Relaxed crystal structures

Cs2AgBr4 (P4/mmm), relaxed in r2SCAN+rVV10:
{"group": "P4/mmm", "cell": {"a": 7.871, "c": 4.7}, "sites": [["Cs", "2e", 0, 0.5, 0.5], ["Ag", "1a", 0, 0, 0], ["Br", "4j", 0.2326, 0.2326, 0]]}

Ag2ReBr6 (R-3), relaxed in r2SCAN+rVV10:
{"group": "R-3", "cell": {"a": 6.802, "c": 17.748}, "sites": [["Re", "3a", 0, 0, 0], ["Ag", "6c", 0, 0, 0.2219], ["Br", "18f", 0.2747, -0.0486, 0.0817]]}

Cs2AgFeBr6 (Fm-3m), relaxed in HSE06:
{"group": "Fm-3m", "cell": {"a": 10.914}, "sites": [["Cs", "8c", 0.25, 0.25, 0.25], ["Fe", "4a", 0, 0, 0], ["Ag", "4b", 0.5, 0.5, 0.5], ["Br", "24e", 0.2352, 0, 0]]}

AgFeBr4 (I-4), relaxed in r2SCAN+rVV10:
{"group": "I-4", "cell": {"a": 5.787, "c": 10.876}, "sites": [["Fe", "2a", 0, 0, 0], ["Ag", "2c", 0, 0.5, 0.25], ["Br", "8g", 0.2632, 0.2148, 0.1186]]}

Cs2AgCuBr5 (P4/mmm), relaxed in r2SCAN+rVV10:
{"group": "P4/mmm", "cell": {"a": 7.559, "c": 5.213}, "sites": [["Cs", "2e", 0, 0.5, 0.5], ["Cu", "1a", 0, 0, 0], ["Ag", "1c", 0.5, 0.5, 0], ["Br", "1d", 0.5, 0.5, 0.5], ["Br", "4j", 0.2274, 0.2274, 0]]}

Cs2AgCoBr6 (I4/mmm), relaxed in r2SCAN+rVV10:
{"group": "I4/mmm", "cell": {"a": 7.495, "c": 10.597}, "sites": [["Cs", "4d", 0, 0.5, 0.25], ["Co", "2a", 0, 0, 0], ["Ag", "2b", 0, 0, 0.5], ["Br", "8h", 0.2434, 0.2434, 0], ["Br", "4e", 0, 0, 0.2333]]}

Cs2AgCuBr6 (Fm-3m), relaxed in r2SCAN+rVV10:
{"group": "Fm-3m", "cell": {"a": 10.535}, "sites": [["Cs", "8c", 0.25, 0.25, 0.25], ["Cu", "4a", 0, 0, 0], ["Ag", "4b", 0.5, 0.5, 0.5], ["Br", "24e", 0.2421, 0, 0]]}

Cs2AgFeBr6 (R-3m), relaxed in r2SCAN+rVV10:
{"group": "R-3m", "cell": {"a": 7.573, "c": 38.041}, "sites": [["Cs", "6c", 0, 0, 0.1236], ["Cs", "6c", 0, 0, 0.2912], ["Ag", "6c", 0, 0, 0.413], ["Fe", "3a", 0, 0, 0], ["Fe", "3b", 0, 0, 0.5], ["Br", "18h", 0.1622, -0.1622, 0.4617], ["Br", "18h", 0.1747, -0.1747, 0.6277]]}

Cs2AgFeBr6 (P-3m1), relaxed in r2SCAN+rVV10:
{"group": "P-3m1", "cell": {"a": 7.489, "c": 6.531}, "sites": [["Cs", "2d", "1/3", "2/3", 0.7388], ["Fe", "1a", 0, 0, 0], ["Ag", "1b", 0, 0, 0.5], ["Br", "6i", 0.1646, -0.1646, 0.2219]]}
